Relaxed structures from a DFT study of interstitial H inside the layer in free-standing monolayer 2H-WSe2

They can include metastable forms and reference structures, such as a clean host or a free molecule. Learned potentials proposed many of the starting structures, and made any amorphous part.

A slab (HSe72W36, charge +2, net moment 1 μB), relaxed in r2SCAN+rVV10:
109
Lattice="19.7951 0 0 -9.8975 17.143 0 0 0 19" pbc="T T F"
Se 0 1.904 7.825
Se 3.303 1.911 7.831
Se 6.603 1.907 7.833
Se 9.898 1.902 7.831
Se 13.192 1.907 7.833
Se 16.493 1.911 7.831
Se -1.652 4.761 7.835
Se 1.653 4.761 7.835
Se 4.951 4.761 7.831
Se 8.247 4.762 7.831
Se 11.549 4.762 7.831
Se 14.845 4.761 7.831
Se -3.297 7.62 7.833
Se 0 7.616 7.832
Se 3.298 7.62 7.833
Se 6.6 7.617 7.831
Se 9.898 7.613 7.833
Se 13.196 7.617 7.83
Se -4.951 10.473 7.835
Se -1.652 10.477 7.832
Se 1.652 10.477 7.832
Se 4.951 10.474 7.835
Se 8.244 10.469 7.831
Se 11.552 10.469 7.831
Se -6.598 13.333 7.825
Se -3.298 13.335 7.835
Se 0 13.33 7.833
Se 3.299 13.336 7.835
Se 6.599 13.333 7.825
Se 9.898 13.299 7.817
Se -8.219 16.207 7.817
Se -4.941 16.189 7.831
Se -1.649 16.192 7.83
Se 1.649 16.192 7.83
Se 4.941 16.189 7.831
Se 8.219 16.207 7.818
W 0 0.014 9.5
W 3.318 0.01 9.5
W 6.601 0 9.5
W 13.195 0 9.5
W 16.478 0.01 9.5
W -1.645 2.85 9.5
W 1.646 2.85 9.5
W 4.951 2.858 9.5
W 8.253 2.859 9.5
W 11.542 2.859 9.5
W 14.845 2.858 9.5
W 0.001 5.711 9.5
W 3.306 5.714 9.5
W 6.597 5.715 9.5
W 9.898 5.708 9.5
W 13.199 5.715 9.5
W 16.49 5.714 9.5
W -1.646 8.573 9.5
W 1.646 8.573 9.5
W 4.952 8.565 9.5
W 8.248 8.569 9.5
W 11.548 8.568 9.5
W 14.844 8.565 9.5
W -6.601 11.435 9.5
W -3.301 11.429 9.5
W 0 11.424 9.5
W 3.302 11.43 9.5
W 6.602 11.435 9.5
W 9.898 11.407 9.5
W -8.235 14.278 9.5
W -4.956 14.285 9.5
W -1.646 14.29 9.5
W 1.647 14.29 9.5
W 4.957 14.285 9.5
W 8.236 14.278 9.5
H 9.898 15.237 9.501
W 0 17.14 9.5
Se 0 1.904 11.175
Se 3.303 1.911 11.169
Se 6.603 1.907 11.166
Se 9.898 1.902 11.168
Se 13.192 1.907 11.166
Se 16.493 1.911 11.169
Se -1.652 4.761 11.165
Se 1.653 4.761 11.165
Se 4.951 4.761 11.169
Se 8.247 4.762 11.168
Se 11.549 4.762 11.168
Se 14.845 4.761 11.169
Se -3.297 7.62 11.166
Se 0 7.616 11.168
Se 3.298 7.62 11.166
Se 6.6 7.617 11.169
Se 9.898 7.613 11.166
Se 13.196 7.617 11.169
Se -4.95 10.473 11.165
Se -1.652 10.477 11.168
Se 1.652 10.477 11.168
Se 4.951 10.474 11.165
Se 8.244 10.469 11.169
Se 11.552 10.469 11.169
Se -6.598 13.333 11.175
Se -3.298 13.335 11.165
Se 0 13.33 11.166
Se 3.299 13.336 11.165
Se 6.599 13.333 11.175
Se 9.898 13.299 11.182
Se -8.218 16.207 11.183
Se -4.94 16.189 11.169
Se -1.649 16.192 11.169
Se 1.649 16.192 11.169
Se 4.941 16.189 11.169
Se 8.219 16.207 11.182

A slab (HSe72W36, charge +1), relaxed in r2SCAN+rVV10:
109
Lattice="19.7951 0 0 -9.8975 17.143 0 0 0 19" pbc="T T F"
Se 0 1.907 7.829
Se 3.306 1.911 7.834
Se 6.603 1.906 7.836
Se 9.899 1.905 7.837
Se 13.195 1.907 7.837
Se 16.49 1.912 7.835
Se -1.65 4.761 7.838
Se 1.65 4.76 7.837
Se 4.952 4.762 7.835
Se 8.25 4.76 7.836
Se 11.547 4.761 7.836
Se 14.845 4.763 7.836
Se -3.299 7.619 7.838
Se 0 7.619 7.837
Se 3.299 7.618 7.837
Se 6.598 7.615 7.834
Se 9.898 7.615 7.835
Se 13.198 7.616 7.836
Se -4.949 10.476 7.838
Se -1.65 10.477 7.839
Se 1.649 10.477 7.838
Se 4.948 10.475 7.837
Se 8.244 10.466 7.832
Se 11.551 10.467 7.833
Se -6.595 13.331 7.83
Se -3.298 13.334 7.838
Se 0.001 13.335 7.839
Se 3.299 13.334 7.838
Se 6.595 13.331 7.828
Se 9.898 13.299 7.817
Se -8.218 16.206 7.818
Se -4.938 16.192 7.834
Se -1.645 16.192 7.837
Se 1.648 16.192 7.837
Se 4.94 16.192 7.835
Se 8.221 16.206 7.818
W 0.001 0.013 9.5
W 3.315 0.008 9.501
W 6.604 0.002 9.503
W 9.899 0.002 9.504
W 13.193 0.002 9.503
W 16.481 0.009 9.501
W 1.65 2.852 9.501
W 4.954 2.859 9.502
W 8.25 2.857 9.503
W 11.547 2.858 9.504
W 14.844 2.86 9.503
W 18.146 2.852 9.502
W 0.001 5.713 9.502
W 3.302 5.711 9.501
W 6.6 5.712 9.501
W 9.898 5.712 9.502
W 13.196 5.714 9.503
W 16.494 5.713 9.503
W -1.65 8.571 9.504
W 1.65 8.571 9.503
W 4.951 8.569 9.501
W 8.246 8.566 9.5
W 11.548 8.567 9.501
W 14.844 8.57 9.503
W -3.3 11.43 9.504
W 0 11.429 9.504
W 3.3 11.429 9.503
W 6.602 11.43 9.5
W 9.898 11.409 9.499
W 13.192 11.43 9.501
W -8.235 14.278 9.5
W -4.951 14.287 9.502
W -1.65 14.289 9.504
W 1.65 14.289 9.504
W 4.953 14.288 9.502
W 8.235 14.278 9.499
H 9.898 15.237 9.499
Se 0.001 1.906 11.172
Se 3.306 1.91 11.168
Se 6.602 1.906 11.169
Se 9.899 1.906 11.17
Se 13.195 1.907 11.17
Se 16.491 1.91 11.169
Se -1.65 4.76 11.167
Se 1.651 4.76 11.166
Se 4.952 4.763 11.168
Se 8.249 4.761 11.168
Se 11.547 4.762 11.17
Se 14.845 4.763 11.17
Se -3.3 7.619 11.169
Se 0 7.618 11.169
Se 3.3 7.617 11.167
Se 6.598 7.615 11.168
Se 9.897 7.616 11.168
Se 13.196 7.617 11.169
Se -4.951 10.477 11.167
Se -1.65 10.477 11.169
Se 1.65 10.476 11.169
Se 4.95 10.475 11.166
Se 8.245 10.467 11.167
Se 11.549 10.467 11.168
Se -6.596 13.332 11.173
Se -3.3 13.335 11.168
Se 0.001 13.335 11.169
Se 3.301 13.334 11.168
Se 6.597 13.331 11.172
Se 9.897 13.299 11.181
Se -8.219 16.205 11.183
Se -4.939 16.192 11.17
Se -1.646 16.192 11.171
Se 1.649 16.192 11.171
Se 4.942 16.192 11.169
Se 8.221 16.205 11.182

A slab (HSe72W36, net moment 1 μB), relaxed in r2SCAN+rVV10:
109
Lattice="19.7951 0 0 -9.8975 17.143 0 0 0 19" pbc="T T F"
Se 0.01 1.902 7.822
Se 3.323 1.926 7.834
Se 6.615 1.913 7.832
Se 9.908 1.907 7.834
Se 13.204 1.898 7.837
Se 16.503 1.887 7.836
Se -1.65 4.75 7.838
Se 1.651 4.758 7.835
Se 4.957 4.771 7.833
Se 8.257 4.768 7.834
Se 11.553 4.764 7.834
Se 14.848 4.756 7.835
Se -3.304 7.615 7.834
Se -0.008 7.611 7.834
Se 3.29 7.612 7.833
Se 6.596 7.621 7.833
Se 9.897 7.627 7.837
Se 13.194 7.622 7.835
Se -4.957 10.48 7.838
Se -1.659 10.471 7.835
Se 1.635 10.466 7.832
Se 4.93 10.46 7.838
Se 8.234 10.48 7.835
Se 11.537 10.489 7.835
Se -6.594 13.341 7.821
Se -3.3 13.335 7.835
Se -0.009 13.327 7.833
Se 3.277 13.323 7.838
Se 6.523 13.288 7.764
Se -8.168 16.235 7.796
Se -4.917 16.198 7.834
Se -1.636 16.191 7.834
Se 1.652 16.186 7.833
Se 4.946 16.175 7.836
Se 9.882 13.35 7.853
Se 8.256 16.167 7.853
W 0.075 0.018 9.5
W 3.344 0.024 9.5
W 6.621 0.009 9.499
W 9.907 0.001 9.5
W -1.638 2.838 9.5
W 1.655 2.853 9.5
W 4.969 2.87 9.499
W 8.26 2.862 9.499
W 11.555 2.859 9.5
W 14.855 2.851 9.5
W -0.001 5.707 9.5
W 3.3 5.712 9.499
W 6.605 5.72 9.499
W 9.904 5.718 9.499
W 13.199 5.714 9.5
W 16.494 5.709 9.5
W -1.657 8.566 9.5
W 1.64 8.564 9.5
W 4.938 8.557 9.5
W 8.24 8.576 9.5
W 11.547 8.58 9.5
W 14.842 8.57 9.5
W -6.607 11.446 9.5
W -3.304 11.43 9.5
W -0.01 11.422 9.5
W 3.279 11.415 9.5
W 6.571 11.437 9.5
W 9.883 11.425 9.5
W 8.071 14.183 9.5
W -8.192 14.339 9.5
W -4.948 14.29 9.5
W -1.65 14.286 9.5
W 1.634 14.281 9.5
W 4.944 14.256 9.5
H 10.021 15.306 9.5
W 3.301 17.131 9.5
W 6.59 17.13 9.5
Se 9.882 13.35 11.147
Se 8.256 16.167 11.147
Se 0.01 1.902 11.177
Se 3.323 1.927 11.165
Se 6.615 1.913 11.166
Se 9.908 1.907 11.165
Se 13.204 1.898 11.162
Se 16.503 1.888 11.164
Se -1.649 4.751 11.161
Se 1.651 4.758 11.164
Se 4.957 4.771 11.165
Se 8.257 4.768 11.164
Se 11.553 4.764 11.165
Se 14.848 4.756 11.165
Se -3.304 7.615 11.165
Se -0.008 7.611 11.165
Se 3.29 7.612 11.166
Se 6.596 7.621 11.166
Se 9.897 7.627 11.162
Se 13.194 7.622 11.165
Se -4.957 10.48 11.161
Se -1.659 10.471 11.165
Se 1.635 10.466 11.167
Se 4.93 10.46 11.161
Se 8.234 10.48 11.164
Se 11.537 10.489 11.164
Se -6.594 13.341 11.178
Se -3.3 13.335 11.164
Se -0.01 13.327 11.166
Se 3.277 13.323 11.162
Se 6.523 13.288 11.236
Se -8.168 16.236 11.203
Se -4.917 16.198 11.165
Se -1.636 16.191 11.166
Se 1.651 16.186 11.166
Se 4.946 16.175 11.164

A slab (HSe72W36, net moment 1 μB), relaxed in r2SCAN+rVV10:
109
Lattice="19.7951 0 0 -9.8975 17.143 0 0 0 19" pbc="T T F"
Se 0.009 1.904 7.822
Se 3.321 1.927 7.834
Se 6.614 1.913 7.834
Se 9.907 1.907 7.835
Se 13.204 1.899 7.838
Se 16.503 1.889 7.836
Se -1.65 4.752 7.838
Se 1.651 4.759 7.836
Se 4.957 4.771 7.834
Se 8.256 4.768 7.835
Se 11.552 4.764 7.835
Se 14.848 4.757 7.835
Se -3.304 7.615 7.835
Se -0.008 7.613 7.835
Se 3.29 7.613 7.834
Se 6.596 7.621 7.834
Se 9.896 7.627 7.838
Se 13.194 7.622 7.835
Se -4.957 10.48 7.838
Se -1.659 10.472 7.835
Se 1.635 10.467 7.833
Se 4.93 10.461 7.839
Se 8.234 10.48 7.836
Se 11.537 10.489 7.836
Se -6.595 13.34 7.823
Se -3.301 13.335 7.836
Se -0.01 13.328 7.833
Se 3.278 13.324 7.838
Se 6.524 13.29 7.764
Se -8.171 16.234 7.799
Se -4.918 16.198 7.834
Se -1.637 16.192 7.834
Se 1.651 16.186 7.833
Se 4.947 16.176 7.836
Se 9.881 13.349 7.853
Se 8.255 16.167 7.853
W 0.072 0.02 9.5
W 3.342 0.024 9.5
W 6.619 0.008 9.5
W 9.906 0.001 9.5
W -1.639 2.841 9.5
W 1.654 2.854 9.5
W 4.967 2.87 9.5
W 8.259 2.862 9.5
W 11.555 2.859 9.5
W 14.855 2.851 9.5
W -0.001 5.708 9.5
W 3.3 5.712 9.5
W 6.605 5.72 9.5
W 9.904 5.718 9.5
W 13.198 5.714 9.5
W 16.494 5.71 9.5
W -1.657 8.567 9.5
W 1.64 8.565 9.5
W 4.938 8.558 9.5
W 8.24 8.577 9.5
W 11.547 8.58 9.5
W 14.842 8.571 9.5
W -6.607 11.445 9.5
W -3.305 11.43 9.5
W -0.01 11.423 9.5
W 3.279 11.416 9.5
W 6.572 11.438 9.5
W 9.883 11.426 9.5
W 8.072 14.183 9.5
W -8.196 14.337 9.5
W -4.949 14.29 9.5
W -1.651 14.286 9.5
W 1.634 14.282 9.5
W 4.945 14.257 9.5
H 10.018 15.309 9.5
W 3.301 17.132 9.5
W 6.59 17.131 9.5
Se 9.881 13.349 11.148
Se 8.255 16.167 11.147
Se 0.008 1.904 11.179
Se 3.321 1.927 11.166
Se 6.614 1.913 11.167
Se 9.907 1.907 11.165
Se 13.204 1.899 11.163
Se 16.503 1.889 11.164
Se -1.65 4.752 11.162
Se 1.651 4.759 11.165
Se 4.957 4.771 11.166
Se 8.256 4.768 11.165
Se 11.552 4.764 11.166
Se 14.848 4.757 11.165
Se -3.304 7.615 11.166
Se -0.008 7.613 11.165
Se 3.29 7.613 11.167
Se 6.596 7.621 11.167
Se 9.896 7.627 11.163
Se 13.194 7.622 11.165
Se -4.957 10.48 11.162
Se -1.659 10.472 11.165
Se 1.635 10.467 11.168
Se 4.93 10.461 11.162
Se 8.234 10.48 11.165
Se 11.538 10.489 11.165
Se -6.595 13.34 11.178
Se -3.301 13.335 11.165
Se -0.01 13.328 11.167
Se 3.278 13.324 11.161
Se 6.524 13.29 11.236
Se -8.171 16.234 11.202
Se -4.918 16.198 11.166
Se -1.637 16.192 11.166
Se 1.651 16.186 11.167
Se 4.947 16.175 11.164

A slab (HSe72W36, charge +1), relaxed in HSE06:
109
Lattice="19.7233 0 0 -9.8616 17.0809 0 0 0 19" pbc="T T F"
Se 0 1.901 7.831
Se 3.293 1.904 7.837
Se 6.578 1.899 7.837
Se 9.862 1.899 7.836
Se 13.147 1.899 7.837
Se 16.431 1.904 7.836
Se -1.644 4.744 7.839
Se 1.644 4.744 7.839
Se 4.933 4.746 7.836
Se 8.219 4.744 7.837
Se 11.505 4.744 7.837
Se 14.791 4.746 7.836
Se -3.288 7.591 7.838
Se 0 7.591 7.837
Se 3.287 7.591 7.838
Se 6.574 7.588 7.836
Se 9.861 7.588 7.837
Se 13.149 7.589 7.836
Se -4.932 10.438 7.839
Se -1.644 10.438 7.837
Se 1.644 10.438 7.837
Se 4.931 10.437 7.839
Se 8.215 10.43 7.837
Se 11.508 10.43 7.836
Se -6.571 13.283 7.831
Se -3.287 13.286 7.838
Se 0 13.285 7.838
Se 3.287 13.286 7.839
Se 6.571 13.282 7.831
Se 9.862 13.254 7.823
Se -8.191 16.147 7.823
Se -4.922 16.133 7.836
Se -1.641 16.133 7.836
Se 1.641 16.133 7.836
Se 4.923 16.133 7.837
Se 8.192 16.146 7.823
W 0 0.017 9.5
W 3.302 0.008 9.5
W 6.579 0.001 9.5
W 9.862 0.001 9.5
W 13.145 0.001 9.5
W 16.421 0.008 9.5
W -1.643 2.842 9.5
W 1.643 2.842 9.5
W 4.934 2.85 9.5
W 8.22 2.847 9.5
W 11.505 2.847 9.5
W 14.79 2.85 9.5
W 0 5.692 9.5
W 3.289 5.692 9.5
W 6.576 5.692 9.5
W 9.862 5.692 9.5
W 13.148 5.693 9.5
W 16.434 5.692 9.5
W -1.644 8.54 9.5
W 1.643 8.54 9.5
W 4.933 8.538 9.5
W 8.216 8.536 9.5
W 11.506 8.536 9.5
W 14.79 8.539 9.5
W -3.288 11.388 9.5
W 0 11.387 9.5
W 3.288 11.387 9.5
W 6.578 11.39 9.5
W 9.862 11.369 9.5
W 13.145 11.39 9.5
W -8.203 14.225 9.5
W -4.935 14.235 9.5
W -1.643 14.236 9.499
W 1.644 14.236 9.5
W 4.935 14.235 9.5
W 8.203 14.225 9.5
H 9.863 15.182 9.5
Se 0 1.902 11.169
Se 3.293 1.904 11.163
Se 6.578 1.899 11.162
Se 9.862 1.899 11.163
Se 13.147 1.899 11.162
Se 16.431 1.904 11.163
Se -1.644 4.744 11.161
Se 1.644 4.744 11.161
Se 4.933 4.746 11.163
Se 8.219 4.744 11.163
Se 11.505 4.744 11.163
Se 14.791 4.746 11.163
Se -3.287 7.591 11.161
Se 0 7.591 11.162
Se 3.287 7.591 11.161
Se 6.574 7.588 11.163
Se 9.862 7.588 11.162
Se 13.149 7.589 11.163
Se -4.932 10.438 11.161
Se -1.644 10.438 11.162
Se 1.643 10.438 11.162
Se 4.931 10.437 11.161
Se 8.215 10.429 11.164
Se 11.508 10.429 11.163
Se -6.57 13.283 11.169
Se -3.287 13.286 11.161
Se 0 13.285 11.161
Se 3.287 13.286 11.161
Se 6.571 13.282 11.169
Se 9.862 13.254 11.177
Se -8.191 16.147 11.177
Se -4.922 16.133 11.163
Se -1.641 16.133 11.163
Se 1.641 16.133 11.163
Se 4.922 16.133 11.163
Se 8.192 16.147 11.177

A slab (HSe72W36, net moment 1 μB), relaxed in HSE06:
109
Lattice="19.7233 0 0 -9.8616 17.0809 0 0 0 19" pbc="T T F"
Se 0.015 1.9 7.823
Se 3.315 1.925 7.836
Se 6.595 1.909 7.836
Se 9.875 1.903 7.837
Se 13.159 1.893 7.841
Se 16.447 1.881 7.838
Se -1.642 4.735 7.841
Se 1.648 4.744 7.837
Se 11.513 4.749 7.837
Se 14.796 4.74 7.837
Se 4.942 4.757 7.836
Se 8.229 4.754 7.837
Se -3.291 7.589 7.837
Se -0.007 7.585 7.837
Se 3.278 7.586 7.836
Se 6.574 7.596 7.835
Se 9.863 7.603 7.841
Se 13.147 7.597 7.837
Se -4.938 10.445 7.841
Se -1.653 10.435 7.837
Se 1.628 10.429 7.835
Se 4.908 10.42 7.84
Se 8.205 10.446 7.84
Se 11.496 10.456 7.838
Se 6.488 13.235 7.766
Se -6.565 13.297 7.823
Se -3.285 13.289 7.837
Se -0.01 13.28 7.836
Se 3.261 13.275 7.84
Se -4.893 16.142 7.836
Se -1.627 16.136 7.836
Se 1.647 16.129 7.835
Se 4.931 16.116 7.84
Se -8.131 16.182 7.802
Se 9.846 13.311 7.864
Se 8.233 16.105 7.864
W 0.083 0.026 9.499
W 3.34 0.03 9.499
W 6.601 0.011 9.499
W 9.874 0.004 9.499
W -1.629 2.829 9.499
W 1.653 2.848 9.499
W 14.805 2.842 9.499
W 4.954 2.864 9.499
W 8.233 2.856 9.499
W 11.516 2.851 9.499
W 0.002 5.688 9.499
W 3.29 5.693 9.499
W 6.584 5.702 9.499
W 9.871 5.701 9.499
W 13.154 5.696 9.499
W 16.436 5.69 9.499
W -1.65 8.537 9.499
W 1.634 8.534 9.499
W 4.921 8.527 9.499
W 8.211 8.548 9.499
W 14.789 8.542 9.499
W 11.508 8.554 9.499
W -6.582 11.409 9.499
W -3.291 11.391 9.499
W -0.01 11.382 9.499
W 3.265 11.374 9.499
W 6.541 11.391 9.5
W 9.849 11.388 9.5
W 8.025 14.123 9.5
W -4.925 14.241 9.499
W -1.643 14.237 9.499
W 1.627 14.232 9.499
W 4.918 14.204 9.5
W -8.154 14.292 9.5
H 9.996 15.259 9.501
W 3.29 17.07 9.499
W 6.569 17.07 9.5
Se 9.846 13.311 11.137
Se 8.233 16.105 11.136
Se 0.015 1.9 11.175
Se 3.315 1.925 11.162
Se 6.595 1.909 11.162
Se 9.875 1.903 11.16
Se 13.159 1.893 11.158
Se 16.447 1.882 11.16
Se -1.642 4.735 11.157
Se 1.648 4.744 11.161
Se 11.513 4.749 11.161
Se 14.796 4.741 11.16
Se 4.942 4.757 11.162
Se 8.229 4.754 11.16
Se -3.291 7.589 11.16
Se -0.007 7.585 11.161
Se 3.278 7.585 11.162
Se 6.574 7.596 11.163
Se 9.863 7.603 11.158
Se 13.148 7.597 11.16
Se -4.938 10.445 11.157
Se -1.653 10.435 11.161
Se 1.627 10.429 11.163
Se 4.908 10.42 11.159
Se 8.205 10.445 11.159
Se 11.497 10.456 11.161
Se 6.487 13.235 11.234
Se -6.565 13.296 11.175
Se -3.285 13.289 11.161
Se -0.01 13.28 11.162
Se 3.26 13.274 11.159
Se -4.893 16.142 11.162
Se -1.627 16.136 11.162
Se 1.647 16.129 11.163
Se 4.93 16.117 11.159
Se -8.13 16.183 11.197

A slab (HSe72W36, charge -1), relaxed in r2SCAN+rVV10:
109
Lattice="19.7951 0 0 -9.8975 17.143 0 0 0 19" pbc="T T F"
Se 6.515 13.279 7.638
Se 0.009 1.899 7.821
Se 3.326 1.931 7.835
Se 6.619 1.915 7.833
Se 9.912 1.906 7.836
Se 13.211 1.886 7.842
Se 16.506 1.869 7.835
Se -1.652 4.744 7.841
Se 1.65 4.757 7.837
Se 4.957 4.775 7.835
Se 8.258 4.771 7.836
Se 11.553 4.763 7.835
Se 14.849 4.751 7.837
Se -3.307 7.613 7.836
Se -0.01 7.61 7.837
Se 3.287 7.615 7.833
Se 6.594 7.624 7.829
Se 9.891 7.637 7.841
Se 13.19 7.623 7.836
Se -4.964 10.481 7.84
Se -1.661 10.47 7.837
Se 1.635 10.467 7.829
Se 8.225 10.496 7.834
Se 11.524 10.5 7.833
Se -6.598 13.342 7.82
Se -3.302 13.334 7.836
Se -0.009 13.323 7.831
Se -8.155 16.243 7.792
Se -4.911 16.198 7.835
Se -1.633 16.189 7.836
Se 1.652 16.183 7.83
Se 4.953 16.158 7.834
Se 4.943 10.475 7.857
Se 3.297 13.332 7.86
Se 9.855 13.379 7.874
Se 8.269 16.13 7.874
W 0.092 0.014 9.5
W 3.352 0.028 9.5
W 6.625 0.01 9.5
W 9.91 -0.001 9.5
W 14.862 2.843 9.5
W 18.155 2.829 9.501
W 1.654 2.853 9.5
W 4.972 2.873 9.5
W 8.262 2.864 9.5
W 11.56 2.856 9.5
W -0.002 5.705 9.501
W 3.297 5.714 9.5
W 6.605 5.724 9.5
W 9.905 5.722 9.499
W 13.198 5.714 9.5
W 16.493 5.707 9.5
W 4.94 8.546 9.5
W -1.661 8.564 9.501
W 1.638 8.568 9.501
W 8.225 8.579 9.499
W 11.545 8.59 9.499
W 14.839 8.57 9.5
W -3.308 11.429 9.5
W -0.008 11.419 9.501
W 3.27 11.411 9.501
W 9.877 11.441 9.499
W 13.178 11.448 9.499
W 6.579 11.54 9.5
W 7.946 14.114 9.5
W 5.046 14.211 9.5
W -4.949 14.29 9.5
W -1.65 14.281 9.5
W 1.62 14.29 9.501
W -8.188 14.356 9.5
H 10.052 15.325 9.5
W 3.294 17.116 9.501
W 6.6 17.114 9.501
Se 4.943 10.475 11.144
Se 3.298 13.332 11.141
Se 9.855 13.379 11.124
Se 8.269 16.13 11.127
Se 0.009 1.898 11.18
Se 3.327 1.931 11.165
Se 6.619 1.915 11.166
Se 9.911 1.907 11.164
Se 13.211 1.886 11.159
Se 16.506 1.869 11.166
Se -1.652 4.744 11.16
Se 1.65 4.757 11.164
Se 4.958 4.775 11.165
Se 8.258 4.772 11.163
Se 11.553 4.764 11.164
Se 14.848 4.751 11.164
Se -3.308 7.613 11.165
Se -0.01 7.61 11.164
Se 3.288 7.615 11.168
Se 6.595 7.624 11.17
Se 9.891 7.638 11.158
Se 13.19 7.624 11.163
Se -4.965 10.481 11.159
Se -1.661 10.47 11.164
Se 1.635 10.467 11.172
Se 8.226 10.495 11.165
Se 11.524 10.5 11.165
Se -6.598 13.342 11.179
Se -3.302 13.334 11.164
Se -0.01 13.323 11.17
Se -8.155 16.242 11.208
Se -4.911 16.198 11.165
Se -1.634 16.189 11.165
Se 1.652 16.184 11.171
Se 4.954 16.158 11.167
Se 6.516 13.279 11.362

A slab (HSe72W36, charge -1), relaxed in r2SCAN+rVV10:
109
Lattice="19.7951 0 0 -9.8975 17.143 0 0 0 19" pbc="T T F"
Se 3.292 1.908 7.839
Se 6.595 1.904 7.839
Se 9.899 1.902 7.837
Se 13.203 1.903 7.839
Se 16.506 1.906 7.839
Se 0.001 1.981 7.761
Se -1.651 4.775 7.839
Se 1.653 4.776 7.839
Se 4.946 4.763 7.837
Se 8.248 4.758 7.838
Se 11.549 4.758 7.838
Se 14.851 4.762 7.836
Se -3.296 7.624 7.833
Se 0 7.626 7.835
Se 3.296 7.624 7.833
Se 6.595 7.614 7.839
Se 9.898 7.615 7.837
Se 13.201 7.614 7.839
Se -4.949 10.473 7.842
Se -1.647 10.477 7.837
Se 1.648 10.477 7.837
Se 4.949 10.472 7.842
Se 8.241 10.463 7.838
Se 11.554 10.462 7.837
Se -6.568 13.317 7.798
Se -3.295 13.333 7.843
Se 0 13.333 7.835
Se 3.296 13.332 7.843
Se 6.565 13.316 7.792
Se 9.9 13.296 7.834
Se -4.95 16.19 7.838
Se -1.648 16.189 7.836
Se 1.65 16.189 7.836
Se 4.952 16.188 7.838
Se -8.246 16.178 7.857
Se 8.251 16.173 7.86
W 3.311 0.007 9.501
W 9.899 -0.001 9.502
W 16.486 0.004 9.5
W 0.003 0.186 9.5
W -1.628 2.866 9.5
W 1.63 2.868 9.5
W 4.942 2.86 9.501
W 8.249 2.853 9.502
W 11.549 2.853 9.501
W 14.856 2.859 9.501
W -3.3 5.726 9.501
W 0.001 5.726 9.501
W 3.301 5.727 9.501
W 6.597 5.709 9.502
W 9.899 5.712 9.502
W 13.2 5.709 9.501
W -4.941 8.565 9.502
W -1.648 8.573 9.502
W 1.649 8.573 9.502
W 4.942 8.564 9.502
W 8.246 8.56 9.501
W 11.55 8.56 9.501
W -6.591 11.449 9.501
W -3.295 11.424 9.502
W 0 11.432 9.502
W 3.295 11.423 9.502
W 9.899 11.406 9.501
W 6.59 11.452 9.501
W 8.194 14.149 9.5
W 11.596 14.16 9.5
W -4.958 14.278 9.501
W -1.643 14.287 9.502
W 1.644 14.286 9.502
W 4.96 14.276 9.501
H 9.902 15.645 9.5
W -3.296 17.14 9.501
W 3.299 17.139 9.501
Se -8.246 16.178 11.144
Se 8.252 16.173 11.139
Se 3.291 1.908 11.162
Se 6.594 1.904 11.163
Se 9.899 1.902 11.166
Se 13.203 1.903 11.163
Se 16.507 1.905 11.162
Se 0.001 1.98 11.239
Se -1.651 4.774 11.163
Se 1.653 4.775 11.163
Se 4.945 4.763 11.166
Se 8.248 4.758 11.165
Se 11.549 4.758 11.165
Se 14.852 4.762 11.166
Se -3.296 7.623 11.17
Se 0 7.625 11.168
Se 3.296 7.623 11.17
Se 6.595 7.614 11.164
Se 9.898 7.615 11.166
Se 13.201 7.614 11.164
Se -4.949 10.473 11.161
Se -1.648 10.477 11.167
Se 1.648 10.477 11.167
Se 4.95 10.473 11.161
Se 8.242 10.463 11.164
Se 11.553 10.462 11.165
Se -6.569 13.318 11.204
Se -3.296 13.333 11.161
Se 0 13.333 11.169
Se 3.297 13.333 11.16
Se 6.566 13.316 11.21
Se 9.899 13.296 11.167
Se -4.951 16.19 11.164
Se -1.648 16.19 11.167
Se 1.651 16.189 11.167
Se 4.953 16.189 11.163
